Relaxed structures: Fm-3m Pt(100) on R-3m CuRhO2(01-12)

5 cells of Pt(100) on 2 of CuRhO2(01-12), with [031] along [01-1-1]; the film is strained by −1.3% and −4.2% in the plane and +4.0% along its normal. The learned potential PET-MAD placed the film on the substrate, for up to three pairs of terminations. DFT then relaxed up to 6 Å on each side of the interface, with the rest of the substrate held and the rest of the film rigid, and the same atoms of each slab alone.

The interface (Cu18O36Pt30Rh18), relaxed in r2SCAN+rVV10:
102
Lattice="0 5.9614 0 -6.1438 0 0 0 0 48" pbc="T T F"
O -3.076 1.341 7.318
O -0.004 1.341 7.318
Rh -4.612 2.519 7.791
Rh -1.54 2.519 7.791
Cu -3.076 5.627 7.979
Cu -0.004 5.627 7.979
O -3.076 3.828 8.311
O -0.004 3.828 8.311
O -4.607 2.162 9.754
O -1.535 2.162 9.754
Cu -4.605 0.379 10.216
Cu -1.533 0.379 10.216
Rh -3.073 3.388 10.307
Rh -0.001 3.388 10.307
O -4.609 4.618 10.853
O -1.537 4.618 10.853
O -3.072 2.958 12.315
O 0 2.958 12.315
Cu -3.072 1.212 12.859
Cu 0 1.212 12.859
Rh -4.608 4.193 12.859
Rh -1.536 4.193 12.859
O -3.072 5.429 13.403
O 0 5.429 13.403
O -4.608 3.749 14.855
O -1.536 3.749 14.855
Cu -4.608 2.004 15.399
Cu -1.536 2.004 15.399
Rh -3.072 4.985 15.399
Rh 0 4.985 15.399
O -4.608 0.259 15.943
O -1.536 0.259 15.943
O -3.072 4.541 17.395
O 0 4.541 17.395
Cu -3.072 2.796 17.939
Cu 0 2.796 17.939
Rh -4.608 5.776 17.939
Rh -1.536 5.776 17.939
O -3.072 1.05 18.483
O 0 1.05 18.483
O -4.608 5.332 19.935
O -1.536 5.332 19.935
Rh -3.072 0.606 20.479
Rh 0 0.606 20.479
Cu -4.608 3.587 20.479
Cu -1.536 3.587 20.479
O -4.608 1.841 21.023
O -1.536 1.841 21.023
O -3.072 0.163 22.475
O 0 0.163 22.475
Rh -4.608 1.398 23.019
Rh -1.536 1.398 23.019
Cu -3.072 4.378 23.019
Cu 0 4.378 23.019
O -3.072 2.633 23.563
O 0 2.633 23.563
O -1.539 0.948 25.019
O -4.617 0.954 25.01
Cu -4.618 5.164 25.522
Rh -3.081 2.184 25.563
Rh -0.006 2.199 25.551
Cu -1.537 5.168 25.58
O -4.606 3.428 26.059
O -1.551 3.42 26.107
O -0.006 1.744 27.507
O -3.112 1.71 27.555
Cu -0.082 0.003 28.026
Rh -4.647 2.956 28.136
Cu -3.039 5.927 28.141
Rh -1.56 2.9 28.151
O -0.05 4.197 28.518
O -3.078 4.133 28.607
Pt -1.303 1.291 30.38
Pt -0.029 4.906 30.492
Pt -3.764 0.181 30.619
Pt -5.009 2.459 30.604
Pt -2.544 3.686 30.588
Pt -5.687 0.664 32.548
Pt -0.768 3.075 32.545
Pt -3.19 1.889 32.627
Pt -4.426 4.268 32.605
Pt -1.955 5.477 32.576
Pt -3.836 0.093 34.614
Pt -1.371 1.279 34.612
Pt -5.087 2.467 34.595
Pt -2.61 3.663 34.619
Pt -0.149 4.857 34.607
Pt -5.683 0.68 36.644
Pt -3.225 1.873 36.644
Pt -0.768 3.065 36.644
Pt -4.454 4.257 36.644
Pt -1.996 5.45 36.644
Pt -3.841 0.084 38.683
Pt -1.383 1.276 38.683
Pt -5.069 2.469 38.683
Pt -2.612 3.661 38.683
Pt -0.154 4.853 38.683
Pt -5.686 0.681 40.675
Pt -3.229 1.873 40.675
Pt -0.771 3.066 40.675
Pt -4.458 4.258 40.675
Pt -2 5.45 40.675

The strained slab of Fm-3m Pt(100) alone (Pt30), relaxed in r2SCAN+rVV10:
30
Lattice="0 5.9614 0 -6.1438 0 0 0 0 24" pbc="T T F"
Pt -3.862 0.069 6.96
Pt -1.404 1.261 6.96
Pt -5.091 2.453 6.96
Pt -2.633 3.646 6.96
Pt -0.176 4.838 6.96
Pt -5.705 0.665 8.948
Pt -3.247 1.857 8.948
Pt -0.79 3.049 8.948
Pt -4.476 4.242 8.948
Pt -2.018 5.434 8.948
Pt -3.861 0.068 10.976
Pt -1.404 1.261 10.976
Pt -5.09 2.453 10.976
Pt -2.632 3.645 10.976
Pt -0.175 4.838 10.976
Pt -5.704 0.664 13.016
Pt -3.246 1.857 13.016
Pt -0.789 3.049 13.016
Pt -4.475 4.241 13.016
Pt -2.018 5.434 13.016
Pt -3.862 0.068 15.055
Pt -1.404 1.26 15.055
Pt -5.091 2.452 15.055
Pt -2.633 3.645 15.055
Pt -0.176 4.837 15.055
Pt -5.708 0.665 17.048
Pt -3.25 1.857 17.048
Pt -0.793 3.05 17.048
Pt -4.479 4.242 17.048
Pt -2.021 5.434 17.048
